Relaxed surfaces of S7Sc37Si30 (Cmm2)

Miller indices refer to the conventional cell with roughly a = 3.7 Å, b = 64.8 Å, c = 11.8 Å. A slab's termination, or an adsorbate's site, needn't be the most stable one. Unless it was free, the lattice is the bulk crystal's, which may come from another functional.

A (010) slab (14 S, 74 Sc and 60 Si atoms), relaxed in r2SCAN:
148
Lattice="3.6592 0 0 0 23.5867 0 0 0 47.2501" pbc="T T F"
S 1.83 23.349 7.344
Sc 0 21.773 7.558
S 0 13.715 9.747
S 0 17.589 9.735
S 0 2.072 9.776
S 0 5.942 9.754
S 0 9.83 9.756
S 0 21.59 9.938
Sc 1.83 0.093 9.987
Sc 1.83 19.516 10.065
Sc 1.83 3.987 10.207
Sc 1.83 7.879 10.224
Sc 1.83 11.778 10.223
Sc 1.83 15.66 10.206
Sc 0 2.007 12.347
Sc 0 17.657 12.342
Sc 0 5.924 12.363
Sc 0 9.832 12.364
Sc 0 13.741 12.357
Sc 0 21.626 12.39
Si 1.83 0.028 12.835
Si 1.83 19.638 12.841
Si 1.83 3.961 12.889
Si 1.83 7.877 12.9
Si 1.83 11.788 12.899
Si 1.83 15.701 12.885
Si 0 0.022 14.477
Si 0 3.952 14.515
Si 0 7.874 14.525
Si 0 11.793 14.524
Si 0 15.715 14.509
Si 0 19.646 14.482
Sc 1.83 1.982 15.082
Sc 1.83 5.912 15.107
Sc 1.83 9.834 15.112
Sc 1.83 13.755 15.105
Sc 1.83 17.686 15.077
Sc 1.83 21.628 15.068
Sc 0 0.009 17.258
Sc 0 3.942 17.283
Sc 0 7.871 17.294
Sc 0 11.797 17.293
Sc 0 15.725 17.28
Sc 0 19.659 17.259
Si 1.83 21.627 17.846
Si 1.83 1.973 17.858
Si 1.83 5.905 17.878
Si 1.83 9.834 17.884
Si 1.83 13.763 17.876
Si 1.83 17.694 17.855
Si 0 17.697 19.45
Si 0 21.628 19.441
Si 0 1.97 19.453
Si 0 5.903 19.471
Si 0 9.834 19.477
Si 0 13.765 19.469
Sc 1.83 0.004 20.038
Sc 1.83 19.663 20.036
Sc 1.83 3.935 20.052
Sc 1.83 7.868 20.065
Sc 1.83 11.8 20.064
Sc 1.83 15.733 20.05
Sc 0 1.973 22.23
Sc 0 5.905 22.245
Sc 0 13.763 22.244
Sc 0 17.695 22.229
Sc 0 21.628 22.222
Sc 0 9.834 22.251
Si 1.83 0.006 22.816
Si 1.83 3.938 22.83
Si 1.83 7.869 22.842
Si 1.83 11.799 22.841
Si 1.83 15.73 22.828
Si 1.83 19.662 22.815
Si 0 0.006 24.409
Si 0 3.937 24.422
Si 0 7.869 24.435
Si 0 11.8 24.434
Si 0 15.731 24.421
Si 0 19.662 24.408
Sc 1.83 1.97 25.007
Sc 1.83 5.902 25.021
Sc 1.83 9.834 25.028
Sc 1.83 13.766 25.02
Sc 1.83 17.698 25.005
Sc 1.83 21.627 24.999
Sc 0 0.007 27.186
Sc 0 3.939 27.2
Sc 0 7.87 27.214
Sc 0 11.798 27.212
Sc 0 15.729 27.198
Sc 0 19.662 27.185
Si 1.83 1.972 27.781
Si 1.83 5.904 27.8
Si 1.83 9.834 27.809
Si 1.83 13.764 27.797
Si 1.83 17.696 27.779
Si 1.83 21.627 27.773
Si 0 1.969 29.374
Si 0 5.901 29.395
Si 0 9.834 29.404
Si 0 13.767 29.392
Si 0 17.699 29.372
Si 0 21.627 29.366
Sc 1.83 0.004 29.957
Sc 1.83 3.932 29.97
Sc 1.83 7.866 29.991
Sc 1.83 11.802 29.992
Sc 1.83 15.735 29.967
Sc 1.83 19.664 29.956
Sc 0 1.961 32.145
Sc 0 17.705 32.144
Sc 0 21.627 32.138
Sc 0 5.893 32.173
Sc 0 9.835 32.182
Sc 0 13.775 32.168
Si 1.83 -0.001 32.726
Si 1.83 3.922 32.741
Si 1.83 15.746 32.736
Si 1.83 19.668 32.725
Si 1.83 7.853 32.768
Si 1.83 11.815 32.773
Si 0 3.908 34.366
Si 0 7.844 34.409
Si 0 11.822 34.415
Si 0 15.755 34.361
Si 0 19.67 34.35
Si 0 23.581 34.351
Sc 1.83 1.948 34.893
Sc 1.83 5.864 34.908
Sc 1.83 9.833 34.86
Sc 1.83 13.8 34.903
Sc 1.83 17.717 34.887
Sc 1.83 21.625 34.887
Sc 0 3.866 37.044
Sc 0 15.78 37.043
Sc 0 19.672 37.027
Sc 0 23.572 37.027
Sc 0 7.723 37.185
S 1.83 9.796 37.312
Sc 0 11.886 37.263
S 1.83 1.922 37.503
S 1.83 5.795 37.515
S 1.83 13.865 37.474
S 1.83 17.735 37.496
S 1.83 21.623 37.494
Sc 1.83 9.98 39.692
S 0 11.555 39.906

A (153) slab (28 S, 148 Sc and 120 Si atoms), relaxed in r2SCAN with the first 130 atoms held:
296
Lattice="16.1118 0 0 6.2329 33.0358 0 0 0 24.9803" pbc="T T F"
Sc 4.989 23.146 10.499
Sc 10.36 23.131 10.496
Sc 15.731 23.146 10.5
Sc 11.602 30.319 10.612
Sc 16.889 30.46 10.562
S 19.616 30.646 10.64
Si 3.742 17.433 10.684
Si 9.113 17.433 10.685
Si 14.485 17.433 10.685
Sc 6.292 30.495 10.706
S 8.973 30.718 10.749
S 14.251 30.797 10.677
Sc 6.427 18.012 10.804
Sc 11.799 18.012 10.805
Sc 17.169 18.013 10.805
Sc 7.674 25.276 10.94
Sc 13.047 25.278 10.942
Sc 18.415 25.29 10.942
Si 5.18 12.307 10.989
Si 10.553 12.305 10.992
Si 15.923 12.3 10.99
S 16.068 0.008 11.136
Sc 2.495 12.881 11.109
Sc 7.867 12.882 11.11
Sc 13.239 12.879 11.111
Si 10.361 25.833 11.057
Si 4.992 25.862 11.065
Si 15.726 25.863 11.057
Sc 9.113 20.153 11.247
Sc 14.485 20.155 11.249
Sc 19.853 20.154 11.246
Si 6.622 7.201 11.303
Si 11.986 7.173 11.292
Si 17.364 7.172 11.299
Sc 19.802 33.009 11.306
Sc 14.675 7.745 11.413
Sc 3.934 7.759 11.417
Sc 9.307 7.756 11.418
Si 6.426 20.729 11.365
Si 11.8 20.729 11.368
Si 17.169 20.735 11.368
S 8.018 2.253 11.606
S 13.383 2.407 11.633
Sc 10.656 2.608 11.635
Sc 5.181 15.023 11.553
Sc 10.552 15.023 11.554
Sc 15.923 15.021 11.553
S 2.74 2.297 11.704
Sc 5.369 2.718 11.737
Si 7.867 15.602 11.673
Si 13.238 15.601 11.674
Si 18.607 15.602 11.672
Sc 16.171 2.519 11.754
Sc 6.62 9.904 11.861
Sc 11.991 9.889 11.858
Sc 17.361 9.889 11.858
Si 3.934 10.475 11.979
Si 9.306 10.473 11.98
Si 14.675 10.466 11.977
Sc 2.698 4.814 12.185
Sc 8.047 4.809 12.163
Sc 13.424 4.827 12.173
Si 5.374 5.339 12.285
Si 10.733 5.296 12.264
Si 16.12 5.294 12.28
Si 9.114 27.152 12.697
Si 14.473 27.2 12.696
Si 19.86 27.196 12.711
Sc 6.438 27.674 12.814
Sc 11.787 27.688 12.796
Sc 17.164 27.667 12.798
Si 5.181 22.017 13
Si 10.553 22.019 13.002
Si 15.922 22.026 13.002
Sc 7.867 22.588 13.119
Sc 13.237 22.603 13.122
Sc 18.607 22.603 13.122
Sc 9.109 29.776 13.235
Sc 14.396 29.917 13.185
Si 6.62 16.89 13.307
Si 11.991 16.89 13.308
Si 17.36 16.891 13.307
Sc 19.911 29.952 13.329
S 17.123 30.103 13.263
S 11.758 30.254 13.3
Sc 3.934 17.469 13.427
Sc 9.306 17.469 13.428
Sc 14.676 17.47 13.428
S 6.48 30.175 13.372
Si 2.686 11.764 13.612
Si 8.06 11.762 13.615
Si 13.429 11.757 13.612
Sc 5.181 24.733 13.563
Sc 10.554 24.735 13.565
Sc 15.921 24.747 13.565
Sc 5.373 12.339 13.733
Sc 10.745 12.337 13.734
Sc 16.113 12.338 13.731
Si 7.868 25.29 13.68
Si 13.232 25.32 13.68
Si 18.611 25.319 13.687
S 19.808 32.501 13.759
Si 9.493 6.63 13.914
Si 14.871 6.629 13.922
Si 4.128 6.658 13.926
Sc 6.62 19.61 13.87
Sc 11.992 19.612 13.872
Sc 17.36 19.611 13.869
Sc 17.309 32.466 13.929
Sc 1.441 7.216 14.04
Sc 6.814 7.213 14.041
Sc 12.182 7.202 14.036
Si 3.933 20.186 13.988
Si 9.307 20.186 13.991
Si 14.676 20.192 13.991
S 5.525 1.71 14.229
Sc 8.059 14.48 14.177
Sc 13.429 14.479 14.176
Sc 18.799 14.48 14.176
S 16.359 1.754 14.327
S 10.89 1.864 14.256
Sc 8.163 2.065 14.258
Si 5.374 15.059 14.296
Si 10.745 15.059 14.297
Si 16.114 15.059 14.295
Sc 13.678 1.976 14.377
Sc 2.876 2.175 14.36
Sc 9.498 9.346 14.481
Sc 14.868 9.346 14.481
Sc 4.127 9.361 14.484
Si 14.2 28.163 7.379
Si 19.572 28.238 7.391
Si 8.832 28.278 7.415
Sc 6.116 28.725 7.623
Sc 11.478 28.726 7.635
Sc 16.835 28.708 7.616
Si 15.614 23.046 7.684
Si 4.873 23.06 7.685
Si 10.237 23.053 7.683
Sc 12.878 23.641 7.939
Sc 18.251 23.659 7.947
Si 6.309 17.928 7.987
Si 11.68 17.926 7.987
Si 17.051 17.927 7.988
Sc 7.508 23.67 7.952
S 6.046 31.154 8.042
S 16.776 31.187 8.046
S 11.553 31.183 8.13
S 2.387 0.587 8.219
Sc 3.575 18.543 8.24
Sc 8.946 18.539 8.239
Sc 14.318 18.538 8.239
Sc 14.126 30.703 8.224
Sc 19.403 30.858 8.182
Si 7.749 12.803 8.293
Si 13.121 12.798 8.294
Si 18.491 12.798 8.294
Sc 10.13 25.771 8.349
Si 12.83 26.4 8.295
Si 18.21 26.431 8.292
Si 7.472 26.456 8.299
Sc 8.84 31.051 8.289
Sc 15.506 25.756 8.355
Sc 20.879 25.781 8.356
Sc 5.014 13.418 8.546
Sc 10.387 13.416 8.548
Sc 15.758 13.413 8.547
Si 3.817 7.655 8.596
Si 9.191 7.685 8.59
Si 14.562 7.663 8.592
Si 8.883 21.315 8.591
Si 14.258 21.309 8.597
Si 19.629 21.32 8.596
Sc 16.096 0.497 8.749
Sc 6.191 20.662 8.652
Sc 11.561 20.659 8.655
Sc 16.936 20.662 8.656
Sc 6.46 8.297 8.864
Sc 11.84 8.288 8.86
Sc 17.212 8.278 8.859
Si 4.951 16.195 8.901
Si 10.322 16.194 8.902
Si 15.693 16.193 8.903
S 10.528 2.885 9.037
S 15.918 2.953 9.041
Sc 7.628 15.539 8.959
Sc 13 15.537 8.96
Sc 18.37 15.537 8.959
S 5.306 2.864 9.122
Si 6.388 11.07 9.202
Si 11.761 11.065 9.202
Si 17.133 11.06 9.2
Sc 2.609 2.892 9.294
Sc 13.148 3.107 9.26
Sc 3.7 10.408 9.262
Sc 9.07 10.422 9.263
Sc 14.441 10.409 9.261
Sc 7.882 3.239 9.359
Si 2.494 5.863 9.488
Si 7.855 5.926 9.499
Si 13.227 5.875 9.485
Sc 5.183 5.355 9.586
Sc 10.536 5.374 9.567
Sc 15.917 5.377 9.579
Si 6.249 27.723 10.107
Si 11.613 27.674 10.091
Si 16.974 27.713 10.088
Sc 8.92 28.208 10.186
Sc 14.271 28.202 10.176
Sc 19.655 28.194 10.168
Si 7.682 22.537 10.386
Si 13.055 22.538 10.387
Si 18.425 22.546 10.389
Si 12.173 9.946 14.591
Si 6.805 9.954 14.595
Si 17.542 9.955 14.592
Sc 5.56 4.291 14.786
Sc 10.926 4.291 14.804
Sc 16.328 4.306 14.81
Si 2.868 4.825 14.888
Si 8.227 4.775 14.866
Si 13.611 4.786 14.888
Sc 9.3 27.124 15.39
Sc 14.665 27.136 15.39
Sc 20.046 27.109 15.414
Si 6.625 26.555 15.477
Si 11.986 26.598 15.476
Si 17.358 26.625 15.494
Sc 6.581 29.242 15.625
Sc 11.824 29.328 15.581
Sc 5.414 22.066 15.718
Sc 10.785 22.078 15.719
Sc 16.155 22.087 15.716
Sc 17.387 29.464 15.684
Si 8.096 21.42 15.777
Si 13.466 21.43 15.777
Si 18.833 21.427 15.775
S 9.209 29.634 15.877
S 14.503 29.598 15.898
S 20.073 29.55 15.928
Sc 6.858 16.952 16.021
Sc 12.228 16.955 16.022
Sc 17.597 16.956 16.02
Si 4.163 16.3 16.077
Si 9.535 16.297 16.078
Si 14.904 16.3 16.077
Sc 8.021 24.189 16.119
Sc 13.387 24.21 16.115
Sc 18.749 24.204 16.12
Sc 14.836 32.028 16.09
Sc 2.923 11.838 16.324
Sc 8.295 11.832 16.327
Sc 13.661 11.835 16.324
Si 5.601 11.185 16.386
Si 10.969 11.174 16.383
Si 16.337 11.186 16.38
Sc 4.098 19.076 16.433
Sc 9.473 19.073 16.434
Sc 14.841 19.079 16.434
Si 5.293 24.797 16.39
Si 10.663 24.824 16.386
Si 16.03 24.839 16.385
S 17.265 31.962 16.472
Sc 4.35 6.743 16.631
Sc 9.714 6.709 16.626
Sc 15.083 6.749 16.626
Sc 11.126 1.554 16.735
Sc 5.584 1.733 16.692
Si 1.645 6.11 16.692
Si 7.014 6.068 16.677
Si 12.375 6.059 16.675
Sc 5.539 13.956 16.743
Sc 10.911 13.95 16.741
Sc 16.28 13.956 16.742
Si 6.737 19.687 16.687
Si 12.108 19.694 16.688
Si 17.476 19.693 16.686
Sc 0.341 1.805 16.767
S 2.964 1.312 16.869
S 8.253 1.306 16.881
S 13.823 1.358 16.935
Sc 6.976 8.838 17.035
Sc 12.342 8.833 17.034
Sc 17.715 8.86 17.045
Si 2.806 14.569 16.994
Si 8.178 14.565 16.994
Si 13.547 14.568 16.993
Sc 2.988 3.795 17.341
Sc 8.352 3.764 17.333
Si 9.615 9.434 17.293
Si 4.246 9.453 17.3
Si 14.976 9.454 17.296
Sc 13.733 3.788 17.374
Si 11.006 4.238 17.57
Si 5.636 4.29 17.573
Si 16.381 4.35 17.606

A (010) slab (7 S, 37 Sc and 30 Si atoms), relaxed in r2SCAN with the first 54 atoms held:
74
Lattice="3.6592 0 0 0 11.7934 0 0 0 44.9565" pbc="T T F"
Si 0 0.008 12.204
Si 0 3.937 12.234
Si 0 7.86 12.204
Sc 1.83 1.969 12.803
Sc 1.83 5.903 12.8
Sc 1.83 9.83 12.789
Sc 0 0.003 14.979
Sc 0 3.935 14.993
Sc 0 7.866 14.978
Si 1.83 1.969 15.576
Si 1.83 5.902 15.575
Si 1.83 9.831 15.567
Si 0 1.967 17.17
Si 0 5.903 17.169
Si 0 9.832 17.163
Sc 1.83 0.002 17.756
Sc 1.83 3.935 17.758
Sc 1.83 7.868 17.755
Sc 0 1.969 19.944
Sc 0 5.901 19.944
Sc 0 9.832 19.942
Si 1.83 0.003 20.535
Si 1.83 3.935 20.535
Si 1.83 7.867 20.535
Si 0 0.003 22.128
Si 0 3.935 22.128
Si 0 7.867 22.128
Sc 1.83 1.969 22.719
Sc 1.83 5.901 22.719
Sc 1.83 9.832 22.72
Sc 0 0.002 24.907
Sc 0 3.935 24.905
Sc 0 7.868 24.908
Si 1.83 1.967 25.493
Si 1.83 5.903 25.494
Si 1.83 9.832 25.5
Si 0 1.969 27.087
Si 0 5.902 27.088
Si 0 9.831 27.096
Sc 1.83 0.003 27.684
Sc 1.83 3.935 27.67
Sc 1.83 7.866 27.685
Sc 0 1.969 29.859
Sc 0 5.903 29.863
Sc 0 9.83 29.874
Si 1.83 3.937 30.429
Si 1.83 0.008 30.458
Si 1.83 7.86 30.459
Si 0 0.012 32.099
Si 0 3.936 32.053
Si 0 7.851 32.1
Sc 1.83 1.984 32.588
Sc 1.83 5.885 32.598
Sc 1.83 9.824 32.578
S 0 1.971 7.449
S 0 5.899 7.448
S 0 9.832 7.443
Sc 1.83 0.007 7.911
Sc 1.83 3.935 7.921
Sc 1.83 7.863 7.91
Sc 0 9.832 10.046
Sc 0 1.974 10.054
Sc 0 5.896 10.052
Si 1.83 0.006 10.582
Si 1.83 3.935 10.599
Si 1.83 7.864 10.581
Sc 0 3.915 34.744
Sc 0 7.734 34.875
Sc 0 0.07 34.956
S 1.83 9.79 35.027
S 1.83 2.02 35.165
S 1.83 5.834 35.21
Sc 1.83 9.986 37.406
S 0 11.558 37.613

A (173) slab (28 S, 148 Sc and 120 Si atoms), relaxed in r2SCAN with the first 125 atoms held:
296
Lattice="16.1118 0 0 -7.3858 33.681 0 0 0 24.7131" pbc="T T F"
Sc 0.288 20.968 10.449
Si -3.836 25.545 10.381
Si 1.535 25.536 10.379
Si 6.907 25.537 10.38
Sc 5.66 20.968 10.45
Sc 11.03 20.969 10.451
Sc -1.151 26.11 10.545
Sc 4.221 26.096 10.542
Sc 9.591 26.11 10.546
Si -5.285 30.727 10.479
Si 0.102 30.721 10.493
Si 5.468 30.679 10.476
Sc -2.594 31.184 10.617
Sc 2.792 31.19 10.633
Sc 8.141 31.205 10.617
Sc 1.908 7.699 10.777
Sc 7.285 7.716 10.788
Sc 12.671 7.703 10.799
Si -0.765 8.219 10.939
Si 4.594 8.177 10.915
Si 9.981 8.174 10.931
Sc 0.481 12.802 10.872
Sc 5.852 12.788 10.868
Sc 11.222 12.788 10.868
Si -2.205 13.362 11.034
Si 3.167 13.361 11.035
Si 8.536 13.354 11.031
Sc -0.958 17.93 10.963
Sc 4.413 17.93 10.964
Sc 9.783 17.928 10.964
Si -3.644 18.498 11.128
Si 1.727 18.498 11.129
Si 7.099 18.497 11.129
Sc -2.398 23.07 11.058
Sc 2.974 23.068 11.058
Sc 8.346 23.07 11.06
Si -5.082 23.639 11.224
Si 0.287 23.633 11.221
Si 5.661 23.633 11.224
Sc -3.836 28.214 11.154
Sc 1.535 28.199 11.151
Sc 6.908 28.202 11.154
Sc 5.462 33.253 11.217
Sc -5.362 33.397 11.178
S 15.497 0.043 11.318
Si 4.222 28.746 11.311
Si -1.147 28.774 11.321
Si 9.586 28.776 11.314
Sc 0.153 33.421 11.324
S -2.635 33.576 11.27
S 2.834 33.64 11.384
S 7.436 2.248 11.952
Sc 4.936 2.2 12.118
S -0.614 4.449 12.595
S 4.75 4.6 12.633
S 10.22 4.485 12.696
Sc 2.024 4.801 12.651
Si -2.011 9.406 12.678
Si 3.353 9.379 12.664
Si 8.732 9.377 12.672
Sc 7.539 4.703 12.763
Sc 12.848 4.902 12.761
Sc 0.675 9.95 12.836
Sc 6.042 9.94 12.83
Sc 11.414 9.953 12.835
Si 1.921 14.518 12.765
Si 7.29 14.513 12.763
Si 12.659 14.52 12.763
Sc -0.766 15.085 12.928
Sc 4.606 15.082 12.929
Sc 9.974 15.084 12.926
Si 0.481 19.655 12.858
Si 5.852 19.655 12.859
Si 11.221 19.655 12.857
Sc -2.205 20.223 13.022
Sc 3.167 20.222 13.023
Sc 8.537 20.224 13.023
Si -0.959 24.791 12.951
Si 4.413 24.791 12.953
Si 9.783 24.799 12.954
Si 2.975 29.934 13.049
Sc -3.644 25.365 13.118
Sc 1.727 25.35 13.114
Sc 7.098 25.365 13.119
Si -2.391 29.976 13.066
Si 8.333 29.981 13.051
Sc -5.087 30.439 13.189
Sc 0.299 30.444 13.206
Sc 5.648 30.459 13.189
Sc -0.585 6.954 13.349
Sc 4.792 6.971 13.36
Sc 10.178 6.957 13.372
Sc 3.359 12.042 13.441
Sc 8.728 12.043 13.44
Sc -2.012 12.057 13.445
Si 2.101 7.431 13.488
Si 7.488 7.428 13.504
Si 12.854 7.473 13.512
Sc -3.452 17.185 13.536
Sc 1.92 17.184 13.537
Sc 7.29 17.183 13.536
Si 0.674 12.615 13.607
Si 6.043 12.608 13.604
Si 11.414 12.617 13.607
Sc -4.891 22.324 13.63
Sc 0.481 22.322 13.631
Sc 5.853 22.324 13.633
Si -0.766 17.752 13.701
Si 4.606 17.752 13.702
Si 9.975 17.752 13.7
Sc -0.958 27.454 13.723
Sc 4.414 27.456 13.726
Sc 9.782 27.468 13.727
Si -2.206 22.888 13.793
Si 3.168 22.888 13.796
Si 8.537 22.894 13.797
Sc 2.969 32.507 13.789
Sc 8.257 32.652 13.751
S -5.129 32.831 13.842
Si -3.64 28.028 13.893
Si 1.729 28 13.884
Si 7.093 28.03 13.886
Sc -2.34 32.675 13.897
S 5.618 32.979 13.891
S 0.341 32.895 13.957
Si -2.31 10.831 7.426
Si 3.056 10.829 7.42
Si 8.427 10.837 7.42
S 9.86 6.071 7.548
Si 1.608 15.969 7.525
Si 6.977 15.969 7.525
Si 12.348 15.969 7.525
S -0.877 5.973 7.604
S 4.479 5.998 7.554
Si 0.169 21.106 7.638
Si 5.541 21.105 7.638
Si 10.911 21.106 7.639
Si -1.269 26.247 7.731
Si 4.098 26.238 7.727
Si 9.472 26.235 7.729
Sc 7.155 6.363 7.848
Sc 0.332 11.425 7.759
Sc 5.703 11.43 7.762
Sc 11.081 11.424 7.765
Sc -1.126 16.561 7.843
Sc 4.245 16.561 7.845
Sc 9.616 16.56 7.845
Si -2.68 31.428 7.839
Si 8.062 31.366 7.822
Sc 1.765 6.313 7.898
Sc 12.523 6.303 7.936
Sc -2.564 21.698 7.946
Sc 2.806 21.695 7.944
Sc 8.178 21.694 7.945
Si 2.696 31.448 7.863
Sc -4.002 26.829 8.033
Sc 1.369 26.835 8.037
Sc 6.738 26.813 8.024
Sc -5.415 31.891 8.093
Sc -0.024 31.882 8.09
Sc 5.34 31.901 8.111
Sc 4.419 8.447 8.232
Sc 9.803 8.468 8.244
Si 1.732 8.997 8.204
Si 7.105 9.007 8.209
Si 12.485 8.996 8.224
Sc -0.946 8.435 8.251
Sc -2.437 13.514 8.317
Sc 2.932 13.518 8.315
Sc 8.302 13.518 8.316
Si 0.251 14.168 8.305
Si 5.62 14.169 8.306
Si 10.992 14.166 8.305
Sc -3.881 18.647 8.414
Sc 1.489 18.647 8.415
Sc 6.861 18.647 8.415
Si -1.188 19.304 8.408
Si 4.183 19.303 8.409
Si 9.554 19.303 8.409
Sc 0.05 23.781 8.511
Sc 5.421 23.778 8.513
Sc 10.794 23.782 8.514
Si -2.625 24.444 8.51
Si 2.742 24.438 8.505
Si 8.117 24.435 8.511
Sc -1.375 28.906 8.614
Sc 3.994 28.895 8.606
Sc 9.366 28.889 8.612
Si 6.693 29.537 8.604
Si -4.043 29.567 8.6
Si 1.335 29.576 8.611
S 1.913 0.649 8.722
S 7.278 0.579 8.704
Sc 4.54 0.295 8.832
S 12.8 0.626 8.802
Sc 15.372 0.154 8.861
Sc 10.082 0.457 8.954
S 9.888 2.942 9.183
Sc 7.492 2.866 9.605
S 1.912 5.161 10.083
S 12.73 5.176 10.15
S 7.29 5.293 10.126
Sc 10.038 5.385 10.115
Sc 4.578 5.53 10.119
Si 0.49 10.142 10.111
Si 5.854 10.129 10.106
Si 11.233 10.126 10.114
Sc -0.741 5.65 10.205
Sc -2.204 10.723 10.23
Sc 3.165 10.712 10.226
Sc 8.538 10.709 10.229
Si -0.957 15.248 10.194
Si 4.415 15.246 10.195
Si 9.785 15.243 10.194
Sc 1.714 15.846 10.324
Sc 7.085 15.844 10.324
Sc 12.454 15.846 10.323
Si -2.388 20.381 10.293
Si 2.983 20.381 10.293
Si 8.354 20.381 10.293
S 4.92 1.565 14.565
Sc 2.407 1.483 14.746
Sc -0.483 4.137 15.058
Sc 4.987 4.098 15.078
Sc 10.331 4.32 15.136
S 12.933 3.824 15.198
S 2.198 3.922 15.17
S 7.699 3.878 15.271
Si 0.874 8.586 15.37
Si 6.249 8.586 15.366
Si 11.628 8.618 15.389
Sc 3.583 9.243 15.368
Sc -1.783 9.258 15.382
Sc 8.954 9.271 15.373
Si -0.534 13.716 15.482
Si 4.834 13.709 15.479
Si 10.202 13.718 15.478
Sc 2.159 14.371 15.475
Sc 7.526 14.374 15.471
Sc 12.899 14.375 15.473
Si -1.975 18.847 15.575
Si 3.397 18.844 15.576
Si 8.767 18.847 15.575
Sc 0.72 19.503 15.569
Sc 6.09 19.505 15.569
Sc 11.46 19.506 15.569
Si -3.418 23.983 15.672
Si 1.956 23.977 15.674
Si 7.326 23.984 15.674
Sc -0.727 24.626 15.664
Sc 4.645 24.633 15.666
Sc 10.016 24.642 15.664
Sc 3.155 29.693 15.729
Sc 8.514 29.686 15.731
Si 0.48 29.124 15.773
Si 5.836 29.149 15.772
Si -4.902 29.176 15.793
Sc -2.209 29.675 15.752
Sc 2.236 6.277 15.881
Sc 7.608 6.265 15.904
Sc 12.977 6.254 15.871
Sc 0.84 11.325 15.955
Sc 6.209 11.321 15.952
Sc 11.582 11.342 15.962
Sc 4.773 16.451 16.05
Si -0.486 6.716 16.126
Si 4.888 6.72 16.134
Sc -0.598 16.455 16.052
Sc 10.143 16.456 16.051
Sc -2.041 21.588 16.144
Sc 3.332 21.585 16.145
Sc 8.701 21.59 16.145
Sc 0.431 31.794 16.136
Sc 5.65 31.832 16.076
Si 10.255 6.795 16.171
Sc -3.502 26.724 16.232
Sc 1.877 26.71 16.229
Sc 7.242 26.724 16.226
Sc -4.874 31.974 16.196
Si -1.89 11.916 16.259
Si 3.478 11.905 16.253
Si 8.844 11.92 16.258
Si -3.332 17.048 16.352
Si 2.04 17.045 16.352
Si 7.409 17.048 16.351
Si -4.775 22.183 16.445
Si 0.597 22.178 16.446
Si 5.968 22.183 16.446
S -2.194 32.072 16.45
S 8.293 32.1 16.419
S 3.058 32.16 16.417
Si -0.848 27.297 16.548
Si 4.518 27.315 16.545
Si 9.886 27.329 16.545
Sc -0.053 0.79 16.674
S 2.274 0.651 17.15
